Relaxed structures from a DFT study of CH3F adsorbed on Al/Rh-terminated RhAl(110)

They can include metastable forms and reference structures, such as a clean host or a free molecule. Learned potentials proposed many of the starting structures, and made any amorphous part.

A slab (Al32CFH3Rh32), relaxed in rev-vdW-DF2 with the first 32 atoms held:
69
Lattice="10.3569 0 0 -3.4523 9.7646 0 0 0 25" pbc="T T F"
Rh 0.863 1.221 6
Al 3.452 1.221 6
Rh 6.042 1.221 6
Al 8.631 1.221 6
Al 0 3.662 6
Rh 2.589 3.662 6
Al 5.178 3.662 6
Rh 7.768 3.662 6
Rh -0.863 6.103 6
Al 1.726 6.103 6
Rh 4.315 6.103 6
Al 6.905 6.103 6
Al -1.726 8.544 6
Rh 0.863 8.544 6
Al 3.452 8.544 6
Rh 6.042 8.544 6
Al 0 0 8.114
Rh 2.589 0 8.114
Al 5.178 0 8.114
Rh 7.768 0 8.114
Rh -0.863 2.441 8.114
Al 1.726 2.441 8.114
Rh 4.315 2.441 8.114
Al 6.905 2.441 8.114
Al -1.726 4.882 8.114
Rh 0.863 4.882 8.114
Al 3.452 4.882 8.114
Rh 6.042 4.882 8.114
Rh -2.589 7.324 8.114
Al 0 7.324 8.114
Rh 2.589 7.324 8.114
Al 5.179 7.324 8.114
Rh 0.861 1.222 10.183
Al 3.454 1.22 10.247
Rh 6.04 1.218 10.191
Al 8.63 1.222 10.245
Al -0.001 3.662 10.248
Rh 2.587 3.663 10.183
Al 5.18 3.662 10.245
Rh 7.767 3.662 10.188
Rh -0.863 6.103 10.188
Al 1.725 6.103 10.245
Rh 4.318 6.101 10.184
Al -1.726 8.543 10.245
Rh 0.865 8.547 10.191
Al 3.451 8.545 10.247
Rh 6.044 8.543 10.184
Al 6.905 6.103 10.25
Rh 7.769 0.002 12.245
Rh 4.318 2.442 12.246
Rh 2.588 7.322 12.245
Rh -0.863 9.762 12.246
Rh -0.863 2.441 12.253
Rh 0.864 4.883 12.253
Rh 6.039 4.881 12.255
Rh -2.589 7.326 12.255
Al 0.002 0.002 12.435
Al 1.728 2.44 12.426
Al 6.903 2.44 12.436
Al -1.727 4.883 12.44
Al 3.452 4.88 12.435
Al 0.001 7.326 12.437
Al 5.179 7.323 12.429
Al 5.179 -0.001 12.548
F 1.78 9.73 14.851
H 4.364 1.749 15.367
H 3.302 0.29 15.46
C 4.302 0.694 15.662
H 4.612 0.535 16.7

A slab (Al32CFH3Rh32), relaxed in rev-vdW-DF2 with the first 32 atoms held:
69
Lattice="10.3569 0 0 -3.4523 9.7646 0 0 0 25" pbc="T T F"
Rh 0.863 1.221 6
Al 3.452 1.221 6
Rh 6.042 1.221 6
Al 8.631 1.221 6
Al 0 3.662 6
Rh 2.589 3.662 6
Al 5.178 3.662 6
Rh 7.768 3.662 6
Rh -0.863 6.103 6
Al 1.726 6.103 6
Rh 4.315 6.103 6
Al 6.905 6.103 6
Al -1.726 8.544 6
Rh 0.863 8.544 6
Al 3.452 8.544 6
Rh 6.042 8.544 6
Al 0 0 8.114
Rh 2.589 0 8.114
Al 5.178 0 8.114
Rh 7.768 0 8.114
Rh -0.863 2.441 8.114
Al 1.726 2.441 8.114
Rh 4.315 2.441 8.114
Al 6.905 2.441 8.114
Al -1.726 4.882 8.114
Rh 0.863 4.882 8.114
Al 3.452 4.882 8.114
Rh 6.042 4.882 8.114
Rh -2.589 7.324 8.114
Al 0 7.324 8.114
Rh 2.589 7.324 8.114
Al 5.179 7.324 8.114
Rh 0.861 1.222 10.183
Al 3.454 1.22 10.245
Rh 6.041 1.221 10.188
Al 8.63 1.221 10.248
Al -0.001 3.662 10.245
Rh 2.591 3.66 10.184
Rh 7.767 3.662 10.188
Rh -0.861 6.105 10.191
Al 1.725 6.104 10.247
Rh 4.318 6.101 10.184
Al 6.905 6.101 10.245
Al -1.725 8.543 10.248
Rh 0.862 8.541 10.191
Al 3.452 8.546 10.245
Rh 6.039 8.545 10.183
Al 5.179 3.661 10.25
Rh 2.592 0.001 12.246
Rh 0.862 4.88 12.245
Rh -2.589 7.321 12.246
Rh 2.591 7.325 12.245
Rh 7.768 -0.001 12.253
Rh -0.862 2.441 12.253
Rh 4.313 2.44 12.255
Rh 6.042 4.885 12.255
Al 1.726 2.438 12.435
Al 6.904 2.441 12.44
Al -1.725 4.884 12.437
Al 3.453 4.882 12.429
Al 5.181 7.325 12.435
Al -3.451 9.764 12.426
Al 1.724 9.763 12.437
Al 0.001 7.323 12.547
F 0.062 7.286 14.847
H -1.897 7.522 15.401
H -0.875 9.012 15.435
C -0.917 7.94 15.664
H -0.641 7.726 16.702

A slab (Al32CFH3Rh32), relaxed in rev-vdW-DF2 with the first 32 atoms held:
69
Lattice="10.3569 0 0 -3.4523 9.7646 0 0 0 25" pbc="T T F"
Rh 0.863 1.221 6
Al 3.452 1.221 6
Rh 6.042 1.221 6
Al 8.631 1.221 6
Al 0 3.662 6
Rh 2.589 3.662 6
Al 5.178 3.662 6
Rh 7.768 3.662 6
Rh -0.863 6.103 6
Al 1.726 6.103 6
Rh 4.315 6.103 6
Al 6.905 6.103 6
Al -1.726 8.544 6
Rh 0.863 8.544 6
Al 3.452 8.544 6
Rh 6.042 8.544 6
Al 0 0 8.114
Rh 2.589 0 8.114
Al 5.178 0 8.114
Rh 7.768 0 8.114
Rh -0.863 2.441 8.114
Al 1.726 2.441 8.114
Rh 4.315 2.441 8.114
Al 6.905 2.441 8.114
Al -1.726 4.882 8.114
Rh 0.863 4.882 8.114
Al 3.452 4.882 8.114
Rh 6.042 4.882 8.114
Rh -2.589 7.324 8.114
Al 0 7.324 8.114
Rh 2.589 7.324 8.114
Al 5.179 7.324 8.114
Rh 0.862 1.22 10.186
Al 3.452 1.22 10.249
Rh 6.039 1.222 10.187
Al 8.629 1.218 10.247
Rh 2.584 3.665 10.19
Al 5.179 3.661 10.248
Rh 7.767 3.661 10.185
Rh -0.858 6.099 10.191
Rh 4.316 6.104 10.184
Al 6.905 6.103 10.248
Al -1.726 8.544 10.248
Rh 0.863 8.545 10.185
Al 3.454 8.546 10.247
Rh 6.044 8.542 10.187
Al 0 3.661 10.252
Al 1.726 6.104 10.252
Rh 2.589 0.001 12.255
Rh 4.312 2.443 12.255
Rh 9.488 2.434 12.251
Rh 0.865 4.882 12.267
Rh 6.042 4.882 12.255
Rh -2.586 7.321 12.254
Rh 2.594 7.33 12.253
Rh 4.314 9.763 12.254
Al 5.181 0.005 12.447
Al 1.725 2.429 12.425
Al 6.899 2.435 12.444
Al 3.466 4.887 12.411
Al 8.619 4.877 12.425
Al 0.001 7.338 12.421
Al 5.182 7.327 12.445
Al 6.901 9.758 12.443
F 0.739 4.936 15.175
H 2.05 6.486 15.396
H 2.626 4.868 15.949
C 1.769 5.554 15.909
H 1.389 5.761 16.918

A slab (Al32CFH3Rh32), relaxed in rev-vdW-DF2 with the first 32 atoms held:
69
Lattice="10.3569 0 0 -3.4523 9.7646 0 0 0 25" pbc="T T F"
Rh 0.863 1.221 6
Al 3.452 1.221 6
Rh 6.042 1.221 6
Al 8.631 1.221 6
Al 0 3.662 6
Rh 2.589 3.662 6
Al 5.178 3.662 6
Rh 7.768 3.662 6
Rh -0.863 6.103 6
Al 1.726 6.103 6
Rh 4.315 6.103 6
Al 6.905 6.103 6
Al -1.726 8.544 6
Rh 0.863 8.544 6
Al 3.452 8.544 6
Rh 6.042 8.544 6
Al 0 0 8.114
Rh 2.589 0 8.114
Al 5.178 0 8.114
Rh 7.768 0 8.114
Rh -0.863 2.441 8.114
Al 1.726 2.441 8.114
Rh 4.315 2.441 8.114
Al 6.905 2.441 8.114
Al -1.726 4.882 8.114
Rh 0.863 4.882 8.114
Al 3.452 4.882 8.114
Rh 6.042 4.882 8.114
Rh -2.589 7.324 8.114
Al 0 7.324 8.114
Rh 2.589 7.324 8.114
Al 5.179 7.324 8.114
Rh 0.861 1.223 10.184
Al 3.454 1.221 10.245
Rh 6.042 1.22 10.188
Al -0.001 3.662 10.245
Rh 2.591 3.66 10.183
Al 5.179 3.661 10.248
Rh 7.768 3.662 10.188
Rh -0.861 6.106 10.191
Al 1.725 6.104 10.247
Rh 4.318 6.102 10.183
Al 6.905 6.102 10.245
Al -1.725 8.543 10.247
Rh 0.861 8.541 10.191
Al 3.452 8.546 10.245
Rh 6.039 8.545 10.184
Al 8.63 1.221 10.25
Rh 2.59 0.002 12.245
Rh 0.861 4.882 12.246
Rh 2.589 7.327 12.246
Rh 7.767 7.322 12.245
Rh -0.861 2.443 12.255
Rh 4.315 2.441 12.253
Rh 6.042 4.883 12.253
Rh 4.315 9.762 12.255
Al 0 0 12.429
Al 1.727 2.444 12.436
Al 6.905 2.441 12.44
Al -1.724 4.884 12.438
Al 3.451 4.883 12.426
Al 5.176 7.322 12.435
Al 1.725 9.763 12.436
Al -0.001 7.324 12.548
F -0.047 7.361 14.853
H 0.92 5.651 15.436
H 1.921 7.155 15.389
C 0.949 6.724 15.662
H 0.679 6.937 16.702

A slab (Al32CFH3Rh32), relaxed in rev-vdW-DF2 with the first 32 atoms held:
69
Lattice="10.3569 0 0 -3.4523 9.7646 0 0 0 25" pbc="T T F"
Rh 0.863 1.221 6
Al 3.452 1.221 6
Rh 6.042 1.221 6
Al 8.631 1.221 6
Al 0 3.662 6
Rh 2.589 3.662 6
Al 5.178 3.662 6
Rh 7.768 3.662 6
Rh -0.863 6.103 6
Al 1.726 6.103 6
Rh 4.315 6.103 6
Al 6.905 6.103 6
Al -1.726 8.544 6
Rh 0.863 8.544 6
Al 3.452 8.544 6
Rh 6.042 8.544 6
Al 0 0 8.114
Rh 2.589 0 8.114
Al 5.178 0 8.114
Rh 7.768 0 8.114
Rh -0.863 2.441 8.114
Al 1.726 2.441 8.114
Rh 4.315 2.441 8.114
Al 6.905 2.441 8.114
Al -1.726 4.882 8.114
Rh 0.863 4.882 8.114
Al 3.452 4.882 8.114
Rh 6.042 4.882 8.114
Rh -2.589 7.324 8.114
Al 0 7.324 8.114
Rh 2.589 7.324 8.114
Al 5.179 7.324 8.114
Rh 0.861 1.222 10.183
Al 3.454 1.22 10.245
Rh 6.041 1.221 10.188
Al 8.63 1.221 10.248
Al -0.001 3.662 10.245
Rh 2.591 3.66 10.184
Rh 7.767 3.662 10.188
Rh -0.861 6.105 10.191
Al 1.725 6.104 10.247
Rh 4.318 6.101 10.184
Al 6.905 6.101 10.245
Al -1.725 8.543 10.248
Rh 0.861 8.541 10.191
Al 3.452 8.545 10.245
Rh 6.039 8.545 10.183
Al 5.179 3.661 10.25
Rh 2.592 0 12.246
Rh 0.862 4.88 12.245
Rh 2.59 7.325 12.245
Rh 7.767 7.32 12.246
Rh 7.768 -0.001 12.253
Rh -0.863 2.441 12.253
Rh 4.313 2.44 12.255
Rh 6.042 4.885 12.255
Al 1.725 2.438 12.435
Al 6.904 2.441 12.44
Al -1.725 4.884 12.436
Al 3.453 4.882 12.429
Al 5.18 7.325 12.435
Al -3.451 9.763 12.426
Al 1.724 9.763 12.438
Al 0.001 7.323 12.548
F 0.047 7.277 14.852
H -1.923 7.488 15.379
H -0.914 8.985 15.452
C -0.95 7.909 15.664
H -0.689 7.682 16.703
